Relaxed crystal structures

ThAs2 (Pnma), relaxed in r2SCAN:
{"group": "Pnma", "cell": {"a": 7.356, "b": 4.033, "c": 9.818}, "sites": [["Th", "4c", 0.2032, 0.25, 0.1521], ["As", "4c", 0.0979, 0.25, 0.4577], ["As", "4c", 0.102, 0.25, 0.839]]}

ThSbAs (Pnma), relaxed in r2SCAN:
{"group": "Pnma", "cell": {"a": 7.478, "b": 4.154, "c": 10.455}, "sites": [["Th", "4c", 0.194, 0.25, 0.1534], ["Sb", "4c", 0.1184, 0.25, 0.4525], ["As", "4c", 0.0989, 0.25, 0.8289]]}

ThBiAs (P4/nmm), relaxed in r2SCAN:
{"group": "P4/nmm", "origin": 2, "cell": {"a": 4.317, "c": 9.092}, "sites": [["Th", "2c", 0.25, 0.25, 0.3117], ["Bi", "2a", 0.75, 0.25, 0], ["As", "2c", 0.25, 0.25, 0.6367]]}

ThPo2 (Pnma), relaxed in r2SCAN:
{"group": "Pnma", "cell": {"a": 8.533, "b": 4.743, "c": 10.302}, "sites": [["Th", "4c", 0.2573, 0.25, 0.1294], ["Po", "4c", 0.1413, 0.25, 0.4288], ["Po", "4c", 0.0282, 0.25, 0.8409]]}
